Relaxed structures: P6222 NbGe2(10-10) on P4/nmm LaOF(100)

2 cells of NbGe2(10-10) on 3 of LaOF(100), with [0001] along [011]; the film is strained by +4.6% and +0.6% in the plane and −1.1% along its normal. The learned potential PET-MAD placed the film on the substrate, for up to three pairs of terminations. DFT then relaxed up to 6 Å on each side of the interface, with the rest of the substrate held and the rest of the film rigid, and the same atoms of each slab alone.

The interface (27 F, 36 Ge, 27 La, 18 Nb and 27 O atoms), relaxed in r2SCAN+rVV10:
135
Lattice="4.0587 5.7971 0 -8.1174 5.7971 0 0 0 44.8" pbc="T T F"
O 0.004 0.122 7.284
O -4.055 5.92 7.284
O 0.004 5.92 7.284
F 0.007 2.889 7.356
La -6.089 7.093 7.373
La -2.03 7.093 7.373
La 2.029 7.093 7.373
F -4.052 8.686 7.356
F 0.006 8.686 7.356
La -4.059 4.572 9.212
La -0.001 4.572 9.212
La -4.059 10.369 9.212
F -2.029 2.913 9.303
F 2.03 2.913 9.303
O -6.089 5.85 9.281
O -2.031 5.85 9.281
O 2.028 5.85 9.281
F -2.029 8.71 9.303
F -4.058 2.899 11.336
F 0 2.899 11.336
O -4.059 5.788 11.33
O 0 5.788 11.33
F -4.058 8.696 11.336
O -4.059 11.585 11.33
La -6.09 7.045 11.369
La -2.031 7.045 11.369
La 2.028 7.046 11.369
F -2.029 2.899 13.371
F 2.029 2.899 13.371
La -4.059 4.543 13.371
La 0 4.543 13.371
O -6.088 5.797 13.371
O -2.029 5.797 13.371
O 2.029 5.797 13.371
F -2.029 8.696 13.371
La -4.059 10.34 13.371
O 0 0 15.401
F -4.059 2.899 15.401
F 0 2.899 15.401
O -4.059 5.797 15.401
O 0 5.797 15.401
La -6.088 7.052 15.401
La -2.029 7.052 15.401
La 2.029 7.052 15.401
F -4.059 8.696 15.401
F -2.029 2.899 17.43
F 2.029 2.899 17.43
La -4.059 4.543 17.43
La 0 4.543 17.43
O -6.088 5.797 17.43
O -2.029 5.797 17.43
O 2.029 5.797 17.43
F -2.029 8.696 17.43
La -4.059 10.34 17.43
F -0.017 2.892 19.413
F -4.009 2.913 19.494
O -8.096 5.796 19.468
O -4.053 5.787 19.451
O -0.042 5.806 19.481
La 2.033 7.043 19.462
La -6.082 7.052 19.454
La -2.052 7.063 19.46
F -4.093 8.688 19.45
F -1.961 8.723 21.414
F -1.915 2.849 21.532
F 1.815 2.872 21.517
La -4.041 4.517 21.52
La -0.051 4.565 21.518
O -5.984 5.799 21.531
O 1.993 5.752 21.46
La -4.05 10.332 21.509
O -2.124 5.848 21.566
F -4.072 8.316 22.904
F 0.05 8.578 23.211
O 0.004 0.162 23.278
O -0.04 5.875 23.412
La -6.17 7.086 23.432
La 1.966 6.966 23.462
La -1.934 7.146 23.502
F -0.034 2.915 23.875
O -4.091 5.678 23.928
Nb -4.222 5.587 25.851
Nb -0.133 2.886 26.01
Ge -3.789 8.223 26.287
Ge -0.812 8.846 26.337
Ge 0.316 5.426 26.39
Ge 3.368 6.043 26.397
Ge -6.272 7.079 26.896
Ge -2.239 4.188 27.054
Nb 2.149 3.916 27.75
Nb -1.93 6.805 27.762
Nb 1.467 7.416 27.811
Nb -2.627 10.279 27.762
Ge -4.304 5.657 28.646
Ge -0.194 2.747 28.678
Ge -3.928 8.277 29.147
Ge 0.138 5.378 29.171
Ge 3.478 5.939 29.183
Ge -0.588 8.832 29.154
Nb -2.251 4.205 29.943
Nb -6.299 7.113 29.951
Ge 2.147 3.994 30.607
Ge -1.91 6.893 30.595
Ge 1.448 7.327 30.604
Ge -2.609 10.224 30.601
Ge -0.225 2.756 31.316
Ge -4.284 5.655 31.316
Nb 0.109 5.406 32.055
Nb 3.497 5.906 32.055
Nb -3.95 8.305 32.055
Nb -0.562 8.804 32.055
Ge -2.255 4.204 32.822
Ge -6.313 7.103 32.822
Ge 2.171 3.929 33.475
Ge -1.888 6.828 33.475
Ge 1.443 7.375 33.469
Ge -2.616 10.273 33.469
Nb -0.227 2.758 34.127
Nb -4.286 5.656 34.127
Ge 0.108 5.432 34.843
Ge 3.505 5.874 34.844
Ge -3.95 8.33 34.843
Ge -0.553 8.772 34.844
Ge -2.25 4.201 35.655
Ge -6.309 7.1 35.655
Nb 2.086 3.953 36.249
Nb -1.973 6.852 36.249
Nb 1.525 7.351 36.247
Nb -2.533 10.249 36.247
Ge -0.222 2.75 36.97
Ge -4.281 5.649 36.97
Ge -0.071 5.457 37.516
Ge 3.688 5.846 37.521
Ge -4.13 8.356 37.516
Ge -0.371 8.744 37.521

The strained slab of P6222 NbGe2(10-10) alone (36 Ge and 18 Nb atoms), relaxed in r2SCAN+rVV10:
54
Lattice="4.0587 5.7971 0 -8.1174 5.7971 0 0 0 25.6" pbc="T T F"
Nb -0.306 2.726 7.073
Nb -4.364 5.625 7.073
Ge 0.228 5.292 7.323
Ge 3.226 5.957 7.324
Ge -3.831 8.191 7.323
Ge -0.833 8.855 7.324
Ge -2.334 4.176 8.061
Ge -6.393 7.075 8.061
Nb 2.102 3.902 8.793
Nb -1.957 6.801 8.793
Nb 1.35 7.347 8.791
Nb -2.709 10.246 8.791
Ge -0.304 2.726 9.673
Ge -4.363 5.625 9.673
Ge 0.066 5.343 10.183
Ge 3.385 5.906 10.183
Ge -3.993 8.242 10.183
Ge -0.674 8.805 10.183
Nb -2.333 4.176 10.953
Nb -6.392 7.074 10.953
Ge 2.078 3.957 11.62
Ge -1.98 6.855 11.62
Ge 1.373 7.292 11.618
Ge -2.686 10.191 11.618
Ge -0.303 2.725 12.336
Ge -4.362 5.624 12.336
Nb 0.031 5.375 13.075
Nb 3.419 5.875 13.075
Nb -4.027 8.274 13.075
Nb -0.639 8.773 13.075
Ge -2.333 4.173 13.842
Ge -6.391 7.072 13.842
Ge 2.093 3.899 14.495
Ge -1.966 6.797 14.495
Ge 1.365 7.344 14.489
Ge -2.694 10.242 14.489
Nb -0.305 2.727 15.147
Nb -4.364 5.625 15.147
Ge 0.03 5.401 15.863
Ge 3.427 5.843 15.864
Ge -4.028 8.3 15.863
Ge -0.631 8.741 15.864
Ge -2.328 4.171 16.675
Ge -6.387 7.069 16.675
Nb 2.007 3.922 17.269
Nb -2.051 6.821 17.269
Nb 1.447 7.32 17.267
Nb -2.611 10.218 17.267
Ge -0.3 2.719 17.99
Ge -4.359 5.618 17.99
Ge -0.149 5.426 18.536
Ge 3.61 5.815 18.541
Ge -4.208 8.325 18.536
Ge -0.449 8.713 18.541

The interface (27 F, 36 Ge, 27 La, 18 Nb and 27 O atoms), relaxed in r2SCAN+rVV10:
135
Lattice="4.0587 5.7971 0 -8.1174 5.7971 0 0 0 43.2" pbc="T T F"
O 0.004 0.122 6.562
F 0.007 2.889 6.634
O -4.055 5.92 6.562
O 0.004 5.92 6.562
F -4.052 8.686 6.634
F 0.006 8.686 6.634
La -6.089 7.093 6.651
La -2.03 7.093 6.651
La 2.029 7.093 6.651
La -4.059 4.572 8.491
La -0.001 4.572 8.491
La -4.059 10.369 8.491
F -2.029 2.913 8.582
F 2.03 2.913 8.582
O -6.089 5.85 8.56
O -2.031 5.85 8.56
O 2.028 5.85 8.56
F -2.029 8.71 8.582
F -4.058 2.899 10.614
F 0 2.899 10.614
O -4.059 5.788 10.608
O 0 5.788 10.608
La -6.09 7.045 10.648
La -2.031 7.045 10.648
La 2.028 7.046 10.648
F -4.058 8.696 10.614
O -4.059 11.585 10.608
F -2.029 2.899 12.65
F 2.029 2.899 12.65
La -4.059 4.543 12.65
La 0 4.543 12.65
O -6.088 5.797 12.65
O -2.029 5.797 12.65
O 2.029 5.797 12.65
F -2.029 8.696 12.65
La -4.059 10.34 12.65
O 0 0 14.679
F -4.059 2.899 14.679
F 0 2.899 14.679
O -4.059 5.797 14.679
O 0 5.797 14.679
La -6.088 7.052 14.679
La -2.029 7.052 14.679
La 2.029 7.052 14.679
F -4.059 8.696 14.679
F -2.029 2.899 16.709
F 2.029 2.899 16.709
La -4.059 4.543 16.709
La 0 4.543 16.709
O -6.088 5.797 16.709
O -2.029 5.797 16.709
O 2.029 5.797 16.709
F -2.029 8.696 16.709
La -4.059 10.34 16.709
F -4.046 2.907 18.741
F -0.015 2.914 18.735
O -0.018 5.798 18.745
La -6.075 7.052 18.741
La -2.031 7.065 18.724
La 2.018 7.062 18.728
F -4.059 8.684 18.697
O -0.006 0.012 18.756
O -4.034 5.786 18.752
F -2.007 2.928 20.7
F 1.98 2.926 20.66
F -2.001 8.749 20.683
La -4.018 4.519 20.81
La -0.017 4.551 20.812
O -6.007 5.784 20.797
O 1.94 5.832 20.81
La -4.084 10.331 20.78
O -2.023 5.87 20.851
F -4.098 8.368 22.266
F 0.018 2.784 22.44
F 0.028 8.489 22.457
O -0.012 0.054 22.644
La -6.161 7.008 22.73
La 2.131 7.085 22.737
La -2.038 7.216 22.724
O -3.966 5.637 23.076
O -0.085 5.796 23.117
Ge -3.689 5.156 24.894
Ge -0.391 5.752 24.99
Ge -4.647 8.711 25.201
Ge 0.407 2.329 25.274
Ge -2.046 9.827 25.61
Ge 1.912 6.979 25.845
Nb -1.717 3.785 26.391
Nb -2.427 7.186 26.376
Nb 1.596 4.398 26.468
Nb -5.743 6.592 26.472
Ge -4.097 11.284 27.121
Ge -0.068 8.4 27.158
Ge 0.307 2.292 27.843
Ge -3.728 5.226 27.81
Ge -0.437 5.763 27.845
Ge -4.436 8.678 27.804
Nb -2.07 9.85 28.536
Nb 1.974 6.932 28.586
Ge -1.752 3.82 29.186
Ge 1.662 4.264 29.195
Ge -5.804 6.714 29.2
Ge -2.41 7.171 29.184
Ge -0.048 8.393 29.896
Ge -4.104 11.288 29.92
Nb 0.288 2.344 30.634
Nb -3.771 5.242 30.634
Nb -0.383 5.742 30.633
Nb -4.442 8.64 30.633
Ge 1.983 6.942 31.376
Ge -2.076 9.841 31.376
Ge -1.695 3.791 32.08
Ge 1.604 4.292 32.073
Ge -5.754 6.689 32.08
Ge -2.455 7.19 32.073
Nb -0.048 8.391 32.738
Nb -4.107 11.29 32.738
Ge 0.29 2.339 33.505
Ge -3.768 5.238 33.505
Ge -0.382 5.741 33.501
Ge -4.441 8.64 33.501
Ge 1.981 6.939 34.036
Ge -2.078 9.837 34.036
Nb -1.745 3.792 34.867
Nb 1.655 4.299 34.861
Nb -5.803 6.69 34.867
Nb -2.404 7.197 34.861
Ge -0.045 8.382 35.745
Ge -4.103 11.28 35.745
Ge 0.174 2.539 36.372
Ge -3.885 5.437 36.372
Ge -0.258 5.536 36.382
Ge -4.316 8.435 36.382
Nb 1.983 6.935 36.651
Nb -2.075 9.833 36.651

The strained slab of P6222 NbGe2(10-10) alone (36 Ge and 18 Nb atoms), relaxed in r2SCAN+rVV10:
54
Lattice="4.0587 5.7971 0 -8.1174 5.7971 0 0 0 25.6" pbc="T T F"
Ge 0.423 2.226 7.045
Ge -3.61 5.14 7.021
Ge -0.545 5.868 7.023
Ge -4.578 8.782 7.048
Ge 1.972 6.948 7.585
Ge -2.066 9.855 7.585
Nb -1.696 3.723 8.329
Nb 1.6 4.374 8.328
Nb -5.757 6.633 8.329
Nb -2.462 7.284 8.328
Ge -0.048 8.4 9.035
Ge -4.107 11.299 9.034
Ge 0.303 2.318 9.702
Ge -3.756 5.216 9.691
Ge -0.401 5.787 9.692
Ge -4.46 8.686 9.703
Nb 1.98 6.949 10.479
Nb -2.076 9.851 10.478
Ge -1.755 3.833 11.086
Ge 1.657 4.272 11.084
Ge -5.813 6.73 11.087
Ge -2.401 7.17 11.084
Ge -0.049 8.4 11.807
Ge -4.107 11.298 11.808
Nb 0.286 2.353 12.53
Nb -3.773 5.251 12.53
Nb -0.385 5.751 12.53
Nb -4.443 8.649 12.53
Ge 1.981 6.951 13.273
Ge -2.078 9.85 13.273
Ge -1.697 3.799 13.977
Ge 1.602 4.301 13.97
Ge -5.755 6.698 13.977
Ge -2.457 7.199 13.97
Nb -0.05 8.4 14.635
Nb -4.109 11.298 14.635
Ge 0.289 2.348 15.402
Ge -3.77 5.247 15.402
Ge -0.384 5.75 15.397
Ge -4.442 8.649 15.397
Ge 1.979 6.947 15.933
Ge -2.08 9.846 15.933
Nb -1.746 3.8 16.764
Nb 1.653 4.308 16.757
Nb -5.805 6.699 16.764
Nb -2.406 7.206 16.757
Ge -0.046 8.39 17.642
Ge -4.105 11.289 17.642
Ge 0.172 2.547 18.269
Ge -3.886 5.446 18.269
Ge -0.259 5.545 18.279
Ge -4.318 8.444 18.279
Nb 1.982 6.943 18.548
Nb -2.077 9.842 18.548
